Relaxed surfaces of Cs3SeS4 (P1)

Miller indices refer to the conventional cell with roughly a = 6.9 Å, b = 9.6 Å, c = 9.6 Å, alpha = 62.4°, beta = 77.7°, gamma = 80.0°. A slab's termination, or an adsorbate's site, needn't be the most stable one. Unless it was free, the lattice is the bulk crystal's, which may come from another functional.

A (100) slab (12 Cs, 16 S and 4 Se atoms), relaxed in r2SCAN+rVV10 with the first 15 atoms held:
32
Lattice="9.5981 0 0 4.4642 8.5284 0 0 0 28.5194" pbc="T T F"
S 2.018 2.576 12.141
Cs 8.478 7.797 12.108
S 8.661 4.149 12.226
Cs 8.659 0.411 13.012
Cs 5.118 4.069 13.153
S 10.382 3.775 13.253
S 11.333 5.562 13.577
Se 6.059 7.289 14.942
S 5.631 0.345 15.159
S 6.712 2.025 15.609
Cs 2.412 2.061 15.76
Cs 8.538 5.105 15.853
S 8.398 1.456 16.607
Cs 12.717 6.453 16.741
S 5.565 3.228 16.817
Se 4.93 6.33 8.447
S 8.845 7.714 8.673
Cs 1.287 1.007 8.863
S 5.463 0.879 8.987
Cs 7.215 3.994 9.04
Cs 11.586 5.498 9.89
S 7.165 0.444 10.047
S 4.323 2.154 10.17
Se 5.296 6.591 10.791
Se 6.422 7.562 17.312
Cs 5.254 0.188 18.588
S 3.061 3.652 19.161
S 9.732 5.19 19.276
Cs 9.931 1.453 19.548
Cs 6.121 5.087 19.714
S 11.529 4.995 20.265
S 12.505 6.811 20.251

A (201) slab (24 Cs, 32 S and 8 Se atoms), relaxed in r2SCAN+rVV10 with the first 29 atoms held:
64
Lattice="9.5981 0 0 -1.876 17.3903 0 0 0 30.9148" pbc="T T F"
Cs 2.197 8.956 12.631
S 8.823 6.851 12.79
S -1.092 16.599 13.03
Cs 3.242 16.908 13.052
Cs 8.478 3.36 13.536
S 3.755 12.698 13.455
S 1.735 0.729 14.022
Cs 6.377 9.853 13.973
S 4.836 14.071 14.522
Cs 0.536 14.046 14.675
Cs 3.525 4.062 14.813
S 6.483 6.395 14.851
Se 0.085 10.644 14.912
S 6.522 13.159 15.22
S 3.527 7.811 15.541
Cs 6.662 16.815 15.943
Se 6.059 1.791 15.952
S 3.689 14.71 16.102
S 5.248 7.068 16.342
Cs -0.016 7.377 16.363
S 0.497 3.167 16.766
Cs 3.344 11.219 16.848
Cs 3.119 0.322 17.284
S 6.199 8.589 17.334
S 1.578 4.54 17.833
Cs 6.877 4.515 17.987
Cs 7.989 11.921 18.125
Se 6.425 1.113 18.223
S 1.349 14.254 18.162
S 5.274 8.204 8.254
Cs 2.713 5.704 8.435
S 2.293 9.519 8.957
Se 4.973 3.039 9.599
S 4.1 8.919 9.727
Cs 8.349 8.954 9.851
S 9.002 5.053 10.009
Cs 2.183 12.68 10.403
Cs 1.793 1.992 10.647
S 5.011 10.532 10.645
Cs 5.741 6.039 11.229
S 0.459 6.287 11.23
Cs 6.804 13.666 11.641
S 0.141 15.842 11.552
S 2.096 5.277 11.94
Se 4.99 2.819 11.979
S 6.815 17.327 12.172
Se -0.3 11.33 12.643
S 3.213 3.604 18.623
S -1.589 15.711 18.97
Se 0.888 9.629 19.102
S 0.432 5.267 19.376
Cs 3.381 7.264 19.393
Cs 4.415 15.216 19.503
S 0.145 14.89 19.707
Cs 0.362 1.781 19.91
S 5.061 11.186 20.078
Cs 7.501 8.519 20.704
S 1.127 16.357 20.735
S 6.153 12.615 21.062
Cs 1.918 12.188 21.317
Se 1.174 8.894 21.366
S 7.811 11.722 21.861
S 5.034 13.463 22.55
Cs -1.475 14.992 22.763

A (2-10) slab (24 Cs, 32 S and 8 Se atoms), relaxed in r2SCAN+rVV10 with the first 30 atoms held:
64
Lattice="9.6262 0 0 -0.7492 18.8487 0 0 0 29.7623" pbc="T T F"
Se 2.268 6.444 12.433
S 1.768 1.97 12.516
S 0.695 12.689 12.537
Cs 8.082 0.072 12.629
Cs -0.233 8.905 12.78
S 2.236 0.017 12.866
S 2.684 12.36 12.894
Cs 4.916 3.744 13.069
Cs 6.26 12.096 13.053
S 2.962 10.362 13.195
S 3.51 18.736 13.163
Se 7.046 15.418 13.353
S 6.92 6.814 14.283
Cs 0.723 15.878 14.405
Cs 0.054 4.534 14.492
S 3.218 13.397 14.585
Se 7.443 14.383 15.48
S 6.619 1.779 15.584
S 6.943 9.91 15.562
Cs 3.631 8.011 15.675
Cs 4.942 16.844 15.826
S 8.608 1.451 15.94
S 7.411 7.956 15.912
Cs 2.558 1.187 16.1
Cs 0.465 11.683 16.116
S -0.192 7.827 16.21
S 8.137 18.301 16.242
Se 3.344 4.509 16.399
S 2.469 14.753 17.329
Cs 6.647 4.969 17.452
S 5.448 9.904 8.204
Cs 8.152 7.703 8.663
S 5.447 13.023 9.41
S 4.881 4.658 9.532
S 6.884 4.321 9.69
Cs 2.331 10.922 9.725
S 6.01 11.078 9.749
Cs 4.065 1.242 9.856
Cs 0.951 4.149 10.038
S 8.06 10.997 9.992
S 7.296 2.344 10.085
Se 1.821 7.433 10.288
Cs 8.524 14.507 10.318
S 1.001 17.737 11.199
S 7.562 5.407 11.314
Cs 5.117 7.987 11.388
Cs 3.855 15.368 11.759
S 9.165 2.468 17.609
Cs 5.201 12.618 17.823
Se 3.756 3.358 18.451
S 2.378 17.851 18.549
S 2.035 9.487 18.568
Se 8.538 12.801 18.581
S 4.08 9.475 18.916
Cs 8.738 16.127 18.946
Cs 6.168 0.685 19.001
S 2.978 15.947 18.953
Cs 1.646 6.021 19.074
S 4.725 7.534 19.092
S 5.002 15.91 19.197
Cs 7.768 9.648 19.685
Cs 1.816 12.731 20.473
S 4.495 10.472 20.614
Se 7.888 13.129 20.826

A (120) slab (18 Cs, 24 S and 6 Se atoms), relaxed in r2SCAN+rVV10 with the first 16 atoms held:
48
Lattice="9.6262 0 0 -1.5053 15.3624 0 0 0 26.885" pbc="T T F"
S 7.692 6.025 11.928
S 5.44 11.164 12.081
S 2.917 9.042 12.517
Cs 0.516 3.136 12.562
S 4.906 9.353 12.888
Cs 8.482 9.477 13.171
Cs 5.923 1.601 13.335
Cs 7.451 13.973 13.38
Se 2.62 0.498 13.654
Cs 4.38 5.89 13.824
S 8.16 6.118 13.91
Cs 2.687 12.459 13.979
S 0.557 6.396 14.077
S 7.669 4.354 14.831
S 5.184 9.392 14.909
Se 3.018 2.472 14.957
S 6.001 0.116 8.195
S 3.923 5.89 8.476
S 1.314 3.741 8.917
Cs 7.086 13.044 8.865
Cs 6.855 3.671 9.092
S 3.329 4.015 9.093
Cs 2.89 11.286 9.639
Se -0.449 10.268 9.695
Cs 6.086 8.271 9.917
Cs 2.775 0.457 10.102
S 6.446 0.353 10.155
S 8.443 0.823 10.392
Cs 1.246 6.827 10.521
S 3.789 3.812 11.089
Se -0.02 12.19 11.081
S 4.614 13.944 11.149
S -0.581 11.985 15.499
S 8.428 1.556 15.737
S 4.58 14.592 16.017
S 6.514 15.076 16.552
Se 3.937 5.145 16.834
Cs 2.278 8.234 16.889
Cs 0.488 15.025 16.991
Cs 0.761 4.065 17.208
Cs 6.726 6.937 17.432
S -0.042 11.471 17.414
S 1.99 11.62 17.509
Cs 5.944 11.753 17.597
S -0.746 9.57 17.735
Cs 5.562 2.284 17.803
S 6.688 15.178 18.563
Se 3.76 5.614 19.143

A (1-20) slab (18 Cs, 24 S and 6 Se atoms), relaxed in r2SCAN+rVV10 with the first 19 atoms held:
48
Lattice="9.6262 0 0 2.2291 16.6186 0 0 0 27.6042" pbc="T T F"
S 9.898 3.284 11.751
S 4.723 14.447 12.168
Se 6.322 0.195 12.251
Cs 1.97 12.174 12.504
S 5.94 6.845 12.794
Cs 9.625 0 13.383
S 3.673 9.15 13.524
Se 8.949 14.779 13.457
Cs 6.609 3.518 13.572
Cs 9.239 8.372 13.629
S 5.662 8.68 13.641
S 0.763 3.342 13.74
S 2.786 3.07 13.917
Cs 6.734 12.052 14.127
S 9.921 5.166 14.522
Cs 4.218 0.025 15.1
S 3.974 14.071 15.206
S 6.196 8.616 15.623
Se 10.024 10.982 15.706
S 8.481 9.271 8.286
Cs 10.882 11.842 8.347
Se 4.764 5.643 8.816
Cs 8.195 5.795 9.43
S 4.425 12.485 9.529
Cs 5.244 9.121 10.023
S 2.116 14.868 10.15
S 9.012 9.239 10.237
Cs 7.683 14.199 10.186
S 4.097 14.394 10.192
Se 5.456 4.128 10.519
S 1.42 9.085 10.46
Cs 3.187 1.401 10.687
S 8.463 11.013 11.129
Cs 2.726 5.951 11.58
Cs 3.464 6.365 15.585
S 7.384 1.135 16.457
Cs 3.725 10.796 16.746
Cs 10.314 14.293 16.748
Se 10.468 8.92 16.866
S 4.859 3.224 16.966
Cs 0.942 2.625 17.129
S 6.895 3.016 17.139
S 4.478 14.212 17.215
Cs 8.044 6.435 17.393
S 6.488 13.884 17.384
S 4.01 16.104 17.862
Cs 5.059 0.404 19.055
S 7.493 3.207 19.072
